Relaxed structures: amorphous Hf57Al24Mg19 oxide

A learned potential made each cell by melting and quenching, and DFT then relaxed it at 0 K.

A cell of the glass, with its volume free (Al8Hf21Mg7O61), relaxed in r2SCAN+rVV10:
97
Lattice="10.4734 0 0 0 10.4734 0 0 0 10.4734" pbc="T T T"
Mg 6.28 6.303 0.177
Hf 0.512 10.472 0.264
Hf 9.319 4.572 0.383
O 7.607 8.06 0.441
Al 3.856 3.947 0.508
O 6.963 1.641 0.92
O 5.394 4.56 1.129
Hf 5.373 0.279 1.384
O 1.561 1.244 1.449
O 9.332 0.006 1.48
O 9.365 2.859 1.514
Mg 0.98 3.138 1.544
Mg 0.839 6.918 1.551
O 7.958 5.478 1.753
O 1.167 9.085 1.758
O 3.921 9.318 1.831
Al 8.443 1.452 1.943
O 2.759 3.921 1.874
O 5.762 6.968 1.999
O 0.138 5.002 2.06
Hf 7.659 7.844 2.422
O 4.138 1.319 2.503
O 9.651 7.399 2.546
O 6.755 9.734 2.496
O 2.432 6.488 2.732
Hf 2.389 10.45 2.798
Hf 6.194 4.912 2.942
Hf 4.075 7.676 2.93
Mg 10.081 9.506 3.061
Hf 9.262 5.346 3.494
O 8.143 1.281 3.682
O 4.929 3.53 3.822
Hf 3.065 4.572 3.783
O 7.768 3.956 3.864
O 7.311 6.496 4.029
O 0.738 0.316 4.073
O 4.678 5.942 4.143
Al 4.265 1.933 4.214
O 2.697 8.608 4.254
O 5.301 8.586 4.332
O 8.688 8.892 4.295
Mg 1.48 7.139 4.484
Hf 7.049 10.094 4.555
O 3.187 0.522 4.658
O 2.589 2.785 4.683
O 10.214 3.862 4.653
O 5.496 0.863 5.029
O 10.096 6.483 5.14
Hf 8.599 2.595 5.232
O 1.942 5.422 5.205
Hf 1.539 1.241 5.733
Hf 5.901 6.814 5.663
Hf 4.055 9.532 5.76
Al 0.378 4.953 6.004
O 6.912 8.563 6.035
O 7.892 0.642 6.123
Hf 8.867 7.847 6.231
O 7.115 3.119 6.446
O 10.108 1.693 6.508
O 4.221 7.622 6.536
O 7.578 6.223 6.648
O 2.3 10.024 6.806
Mg 6.11 1.451 6.895
O 10.298 9.291 6.869
O 9.445 4.152 7.01
O 4.428 2.37 7.33
O 5.194 5.277 7.32
O 4.897 10.256 7.457
O 1.875 2.011 7.686
O 1.222 4.823 7.654
Hf 9.011 0.203 7.759
Hf 7.576 4.551 7.803
O 9.854 6.849 7.775
Al 1.294 9.153 8.113
O 8.037 8.849 8.181
Hf 0.244 2.989 8.334
Hf 3.99 6.676 8.311
Al 4.579 3.755 8.39
O 2.047 7.485 8.365
O 7.245 0.881 8.638
Hf 3.566 0.973 8.637
Al 0.808 6.229 8.595
Mg 6.127 9.411 8.797
O 6.209 3.538 9.057
O 10.12 1.122 9.182
O 8.637 3.272 9.304
O 5.351 7.558 9.312
O 2.103 10.216 9.371
O 3.714 5.03 9.486
Hf 8.912 7.615 9.503
O 10.434 8.946 9.462
O 7.939 5.743 9.555
Al 7.203 2.244 9.732
O 3.841 2.575 9.868
O 4.96 0.071 9.987
O 0.629 3.733 10.123
O 0.054 6.343 10.23

A cell of the glass, with its volume free (Al10Hf21Mg7O64), relaxed in r2SCAN+rVV10:
102
Lattice="10.741 0 0 0 10.741 0 0 0 10.741" pbc="T T T"
O 7.461 0.922 0.067
O 6.432 7.162 0.114
O 4.904 2.23 0.216
O 2.185 1.9 0.412
O 10.21 0.007 0.679
Hf 0.259 1.905 0.836
Al 7.468 2.903 0.892
O 2.645 9.8 0.941
O 9.27 3.191 0.993
O 9.975 8.264 1.099
Hf 8.111 7.277 1.227
Hf 3.77 0.968 1.342
Hf 4.617 3.964 1.284
Hf 10.284 5.045 1.273
Hf 5.52 8.556 1.399
O 7.49 9.246 1.426
O 6.52 4.315 1.712
Al 7.25 0.251 1.764
O 0.851 3.574 1.878
O 5.471 10.582 1.861
O 3.328 5.187 2.219
O 7.254 1.922 2.375
Hf 10.323 9.811 2.545
O 4.003 2.572 2.612
O 8.849 5.88 2.551
O 6.534 7.144 2.646
O 3.989 8.078 2.648
Al 2.709 9.226 2.589
O 0.577 0.904 2.772
O 0.692 5.92 2.794
Al 1.836 4.579 2.91
O 3.195 0.057 3.168
O 8.654 0.14 3.212
O 1.191 8.723 3.171
Hf 7.114 5.37 3.544
Mg 3.917 6.438 3.632
Al 8.255 1.987 3.845
O 9.552 8.512 4.031
O 9.868 2.696 4.324
O 7.717 3.618 4.339
O 5.216 5.11 4.284
O 2.059 3.619 4.377
Hf 0.395 7.169 4.413
Al 3.985 0.368 4.644
Hf 0.865 1.735 4.644
Mg 4.131 3.271 4.561
O 2.366 6.36 4.877
O 5.168 1.587 5.046
Hf 8.631 9.986 5.192
O 7.904 1.186 5.437
O 6.913 9.191 5.414
O 10.686 0.138 5.47
O 10.584 5.492 5.493
O 7.565 5.746 5.543
O 2.681 1.215 5.553
O 4.138 9.715 5.66
Hf 9.184 4.112 5.795
O 1.009 8.325 5.95
O 3.873 4.39 6.329
Hf 1.881 4.701 6.268
O 0.428 3.074 6.431
Hf 5.669 5.421 6.366
Mg 2.845 7.695 6.445
Al 5.592 8.97 6.52
O 4.834 7.301 6.566
Hf 6.347 1.654 6.696
O 6.517 3.59 6.966
O 9.324 9.356 7.036
Hf 0.587 9.789 7.187
Hf 3.475 0.482 7.397
O 2.024 6.206 7.586
O 5.468 10.555 7.563
O 1.374 0.87 7.742
O 2.667 9.294 7.698
O 9.056 3.83 7.829
O 4.541 2.164 7.969
O 8.939 6.689 8.005
Al 8.389 8.279 8.037
Al 0.696 2.467 8.101
O 6.652 8.515 8.054
O 7.601 0.973 8.165
O 1.963 3.66 8.439
O 6.125 5.626 8.436
Mg 5.541 3.667 8.887
Hf 8.09 5.221 8.939
Mg 8.606 2.223 9.203
Mg 5.412 7.34 9.201
O 0.667 9.198 9.302
O 3.366 0.368 9.449
Hf 2.377 5.532 9.431
Hf 6.736 10.329 9.35
O 10.512 2.125 9.551
Mg 3.284 2.43 9.578
O 8.524 9.202 9.576
O 3.432 7.273 9.732
Hf 2.786 9.219 9.756
O 7.252 3.5 9.928
O 3.984 4.408 10.074
O 5.093 9.288 10.191
Al 10.064 9.327 10.412
O 0.856 5.566 10.597
O 8.854 5.826 10.691

A cell of the glass, with its volume free (Al8Hf21Mg7O61), relaxed in r2SCAN+rVV10:
97
Lattice="10.4172 0 0 0 10.4172 0 0 0 10.4172" pbc="T T T"
Hf 4.966 4.584 0.123
Hf 5.766 7.801 0.077
O 6.455 5.909 0.384
Hf 0.588 0.075 0.511
Al 9.725 3.532 0.548
O 4.021 6.531 0.644
O 4.404 9.277 0.601
O 2.613 0.957 0.743
O 6.057 3.158 0.806
O 1.361 6.681 0.826
O 3.189 3.799 1.068
O 0.285 2.081 1.193
Hf 8.272 6.323 1.278
O 7.237 8.243 1.496
O 1.973 9.206 1.606
O 7.392 0.888 1.663
Al 3.58 10.278 1.92
O 9.846 9.653 1.955
Mg 2.764 5.776 2.114
Al 8.084 9.721 2.134
Al 6.213 2.12 2.202
O 9.418 3.993 2.254
O 4.601 1.401 2.353
O 9.608 6.859 2.701
Hf 3.212 2.773 3.044
Hf 0.61 8.168 2.978
O 7.323 5.818 3.094
Hf 10.41 2.437 3.25
O 4.147 4.48 3.295
O 1.639 1.162 3.409
O 2.319 7.186 3.46
O 6.662 3.052 3.614
O 3.947 9.695 3.576
O 1.571 3.728 3.823
O 5.155 6.95 3.837
O 7.626 9.456 3.775
Mg 9.132 5.276 3.868
Mg 6.986 7.676 3.88
O 9.106 1.217 4.142
Hf 5.809 5.051 4.264
O 0.023 9.103 4.606
Hf 3.717 8.05 4.695
O 3.609 1.776 4.938
O 9.69 3.51 4.881
Al 2.094 0.761 5.072
Mg 5.025 0.221 5.181
O 0.038 5.988 5.199
Hf 7.872 2.685 5.255
Hf 8.762 9.893 5.367
O 6.845 0.915 5.485
O 7.525 4.744 5.471
O 7.937 7.682 5.696
O 2.481 9.675 5.835
O 5.221 3.671 5.921
Hf 0.807 4.388 5.905
O 5.27 8.799 5.938
O 1.416 1.886 6.349
O 5.35 6.103 6.303
O 2.716 7.207 6.303
Mg 9.059 6.257 6.587
O 8.979 1.473 6.791
Hf 3.773 2.668 6.81
O 2.651 4.407 6.86
Al 6.329 4.67 7.045
O 4.908 0.971 7.192
Hf 6.489 7.768 7.185
O 7.793 9.612 7.292
O 0.001 9.861 7.251
O 7.195 3.091 7.42
Hf 1.652 8.617 7.434
Hf 6.917 1.055 7.546
Al 0.175 1.2 7.476
O 10.131 4.646 7.582
Hf 3.709 6.045 7.595
O 7.465 5.842 7.819
O 10.215 7.353 7.847
O 4.966 4.565 8.518
Mg 8.462 4.141 8.589
O 4.871 7.374 8.645
O 3.036 9.351 8.677
O 3.485 2.331 8.831
O 2.176 6.754 8.771
Hf 9.129 8.834 8.84
Mg 4.286 0.425 9.116
O 0.783 1.37 9.113
O 7.144 8.277 9.13
O 6.316 0.776 9.446
Hf 0.288 6.125 9.554
O 0.812 8.959 9.612
O 8.582 2.656 9.912
O 8.999 0.02 10.06
Hf 2.062 2.611 10.13
O 0.822 4.166 10.083
O 9.022 5.067 10.29
O 9.306 7.453 10.329
Al 7.729 1.239 10.382
Hf 2.677 8.063 10.372

A cell of the glass, with its volume free (Al10Hf21Mg7O64), relaxed in r2SCAN+rVV10:
102
Lattice="10.6619 0 0 0 10.6619 0 0 0 10.6619" pbc="T T T"
Al 5.869 7.518 0.198
O 1.504 2.994 0.28
O 1.709 5.689 0.265
O 3.313 0.244 0.422
Hf 1.814 9.446 0.501
Hf 5.699 4.032 0.562
O 6.859 5.952 0.673
O 0.311 8.094 0.695
O 6.712 2.043 0.917
Hf 5.262 0.462 0.953
O 4.541 6.709 1.124
O 4.367 2.409 1.172
O 5.533 9.099 1.248
O 9.233 1.815 1.417
Al 1.859 4.465 1.442
O 8.611 8.881 1.626
O 1.104 0.161 1.854
O 2.849 8.692 2.194
Hf 0.29 1.905 2.284
O 3.353 4.482 2.285
Mg 9.996 7.592 2.255
Al 4.554 7.973 2.34
O 0.551 3.986 2.502
O 6.239 4.236 2.525
Al 7.025 5.859 2.47
Mg 7.653 2.358 2.787
O 8.744 6.09 2.791
O 4.635 0.559 2.991
Mg 2.687 0.025 3.133
O 6.47 7.415 3.146
Hf 4.232 2.963 3.16
O 7.356 0.399 3.258
O 0.708 6.694 3.28
Hf 7.731 9.129 3.415
O 2.393 2.055 3.559
Hf 10.139 5.09 3.835
O 10.301 1.407 4.034
O 8.791 3.542 3.977
O 4.19 7.657 4.044
Hf 2.2 7.773 4.071
O 5.911 2.302 4.316
Al 5.93 0.468 4.387
O 9.443 8.887 4.445
O 1.743 9.606 4.509
O 6.071 9.386 4.705
O 3.94 3.769 5.008
Mg 0.03 10.442 5
Al 5.729 7.565 5.052
O 5.819 5.731 5.25
O 0.419 3.971 5.385
O 2.412 6.295 5.495
Hf 9.435 2.498 5.644
Hf 2.1 2.679 5.56
O 9.799 6.138 5.666
Al 5.153 2.559 5.918
Mg 7.702 5.593 5.991
O 7.466 7.607 6.002
O 8.674 0.721 6.137
O 3.637 1.499 6.154
O 5.942 0.934 6.372
O 0.611 1.612 6.41
Hf 4.137 5.377 6.416
Hf 9.553 8.122 6.431
O 8.231 3.797 6.598
Hf 1.021 5.499 6.803
O 4.841 7.429 6.786
O 0.062 9.719 6.799
O 2.49 4.027 6.972
O 5.401 3.76 7.188
O 0.4 7.281 7.59
O 3.088 9.47 7.607
Hf 7.53 0.228 7.698
Hf 4.301 0.31 7.708
Al 7.025 3.825 7.943
O 8.46 8.93 7.945
O 7.27 5.745 8.05
Hf 6.634 7.736 8.008
O 5.887 9.683 7.978
Hf 0.707 0.427 8.119
O 2.869 6.231 8.062
Al 3.567 7.883 8.192
O 7.518 2.098 8.319
O 2.483 1.278 8.547
O 0.49 4.87 8.665
O 10.324 1.945 9.042
O 4.964 7.335 9.296
O 4.981 1.19 9.485
Hf 0.756 6.838 9.598
Al 0.212 3.5 9.708
O 0.298 9.937 9.714
O 8.211 0.134 9.762
O 6.982 3.879 9.76
O 9.455 7.008 9.772
O 2.487 8.065 9.777
Mg 8.233 5.522 9.919
O 4.082 4.16 10.006
O 7.211 8.171 9.958
Hf 3.304 2.268 10.083
Hf 8.336 2.168 10.242
Mg 3.513 6.104 10.171
Hf 9.067 8.976 10.299
O 9.381 3.964 10.449

A cell of the glass, with its volume free (Al8Hf21Mg7O61), relaxed in r2SCAN+rVV10:
97
Lattice="10.5131 0 0 0 10.5131 0 0 0 10.5131" pbc="T T T"
Hf 6.81 6.076 0.119
O 0.545 7.02 0.218
Hf 8.601 3.076 0.334
Al 2.404 10.364 0.418
Hf 1.535 3.278 0.649
O 3.044 8.705 0.596
O 4.987 6.845 0.722
Mg 9.588 0.191 1.01
O 7.676 1.428 0.971
O 2.541 1.57 1.14
O 10.357 2.152 1.14
O 5.708 9.937 1.094
Al 3.534 6.009 1.219
O 6.531 4.336 1.339
O 8.105 6.745 1.421
Mg 10.081 5.853 1.5
Mg 1.391 8.071 1.671
O 1.078 10.049 1.735
O 5.281 1.84 1.804
O 8.951 4.253 1.981
Al 5.222 3.503 2.223
O 1.002 4.415 2.177
O 3.904 4.594 2.21
O 8.335 9.644 2.157
O 2.488 6.662 2.465
Hf 6.66 0.352 2.661
Hf 1.755 1.067 3.034
Al 7.535 4.676 2.97
O 10.183 7.263 3.042
Hf 8.079 7.968 3.11
Mg 10.116 3.281 3.379
O 2.711 2.813 3.656
Hf 2.31 4.982 3.662
O 6.093 3.694 3.763
O 6.935 6.204 3.802
O 8.12 1.122 3.94
O 6.269 9.286 3.919
O 0.162 1.44 4.02
O 8.426 3.961 4.4
O 2.977 0.524 4.474
O 5.543 1.279 4.5
Al 0.365 7.431 4.687
O 0.697 4.264 4.786
O 8.726 8.7 4.852
O 0.862 9.129 4.931
Mg 9.618 10.467 4.871
O 3.857 4.576 4.976
Hf 7.278 2.362 5.197
Hf 5.764 5.283 5.249
O 1.907 6.551 5.228
Hf 3.934 2.394 5.26
Al 2.222 9.985 5.62
Hf 5.548 10.009 5.745
O 9.739 6.601 5.768
Mg 9.519 4.661 5.85
O 3.654 8.972 5.867
O 5.792 3.523 6.358
Mg 1.694 4.566 6.404
O 4.745 6.451 6.448
O 7.032 0.746 6.534
Hf 8.467 7.864 6.662
O 6.498 8.479 6.739
O 4.216 0.857 6.763
O 8.386 3.12 6.797
O 7.206 5.938 6.884
Hf 3 7.371 6.872
O 1.518 0.234 7.035
O 2.973 3.088 6.986
O 9.265 9.989 7.011
O 0.038 4.659 7.547
Al 5.806 7.1 7.791
O 2.363 5.648 7.905
Hf 7.086 4.043 7.998
O 1.509 8.017 8.08
Hf 2.883 1.221 8.291
O 9.581 7.624 8.338
Hf 8.02 0.672 8.371
O 4.28 7.91 8.411
Hf 0.218 9.576 8.365
Al 0.057 3.372 8.691
Hf 3.649 4.281 8.725
O 5.442 5.176 8.799
Hf 0.518 6.354 8.915
O 9.383 2.2 9.064
O 1.697 2.827 9.075
O 6.908 2.409 9.2
O 6.429 10.329 9.154
O 6.639 7.555 9.325
O 4.284 2.527 9.382
O 1.451 0.169 9.501
O 8.048 4.799 9.606
O 9.289 10.139 9.632
O 3.922 0.106 9.749
O 0.017 4.418 10.153
Hf 4.898 8.72 10.2
Hf 5.612 1.239 10.36
O 2.837 4.936 10.443

A cell of the glass, with its volume free (Al10Hf21Mg7O64), relaxed in r2SCAN+rVV10:
102
Lattice="10.5726 0 0 0 10.5726 0 0 0 10.5726" pbc="T T T"
O 6.327 3.538 0.12
O 0.613 8.044 0.105
O 0.526 0.455 0.258
Hf 7.114 9.883 0.253
Al 5.471 1.929 0.373
Hf 2.67 4.562 0.463
O 8.378 8.201 0.526
O 3.808 8.291 0.503
O 1.851 2.697 0.649
Al 5.247 7.124 0.652
Mg 10.419 3.446 0.797
O 9.966 5.551 0.812
O 2.928 0.358 0.994
O 6.739 6.089 1.15
Hf 10.052 9.374 1.155
O 5.706 0.432 1.282
O 8.524 0.229 1.481
O 4.228 5.799 1.648
O 6.014 8.542 1.608
O 4.54 2.939 1.744
Al 1.38 1.097 1.801
O 1.722 5.609 1.928
Hf 6.021 4.461 2.007
Hf 4.236 9.769 1.992
O 10.383 2.091 2.384
Mg 7.669 7.544 2.356
Al 10.521 5.889 2.509
O 0.921 9.977 2.589
O 7.579 3.265 2.7
Al 2.97 6.519 2.815
O 8.799 6.1 2.958
O 9.203 8.703 2.973
Hf 8.435 1.382 3.168
O 2.162 2.034 3.205
Al 3.906 2.198 3.248
O 3.543 8.166 3.226
O 4.337 0.522 3.539
O 0.68 7.07 3.642
O 0.084 4.48 3.726
O 6.348 5.43 3.729
Hf 8.451 4.628 4.197
O 7.131 0.514 4.339
Hf 0.09 9.03 4.252
O 9.944 0.475 4.45
Hf 0.526 2.235 4.415
O 4.329 3.371 4.547
O 3.032 6.028 4.571
O 9.079 2.736 4.805
Al 3.466 7.94 5.026
Mg 5.332 0.068 5.168
Hf 0.981 5.679 5.271
Hf 5.318 5.282 5.459
O 1.702 8.317 5.506
O 9.525 5.886 5.69
O 5.008 7.26 5.671
O 1.876 1.102 5.815
O 1.375 3.587 5.773
O 7.26 4.398 5.835
O 3.829 9.515 5.791
Mg 8.144 10.295 5.832
O 9.671 9.076 6.146
Hf 3.363 2.689 6.301
O 4.797 1.391 6.619
Mg 8.043 2.71 6.564
O 6.316 9.701 6.649
Hf 2.202 9.922 6.763
O 4.238 4.486 7.026
O 1.357 5.539 7.246
O 8.019 0.955 7.329
O 6.259 5.942 7.251
Hf 8.369 5.68 7.364
O 9.384 3.822 7.471
O 7.839 7.692 7.686
Hf 5.727 7.993 7.661
Hf 0.703 3.617 7.917
O 3.635 7.719 8.047
Hf 6.13 0.76 8.064
O 2.615 2.794 8.143
O 6.61 2.955 8.102
Mg 3.042 5.807 8.138
Hf 9.607 8.602 8.11
O 1.009 8.775 8.085
O 0.578 1.552 8.475
O 2.913 10.253 8.663
Hf 5.7 4.705 8.781
O 9.772 6.627 8.81
O 7.783 4.871 9.217
O 6.005 9.51 9.158
O 4.483 1.63 9.549
O 5.646 6.736 9.522
O 9.115 10.023 9.492
Al 9.924 1.025 9.598
Al 7.682 2.992 9.589
O 3.954 4.554 9.616
Hf 2.472 8.407 9.594
Hf 2.492 1.366 9.658
O 0.875 4.423 9.764
O 7.013 1.259 9.941
O 2.22 6.374 9.872
O 9.259 2.551 10.135
Al 0.429 6.248 10.061
Mg 8.261 6.302 10.479
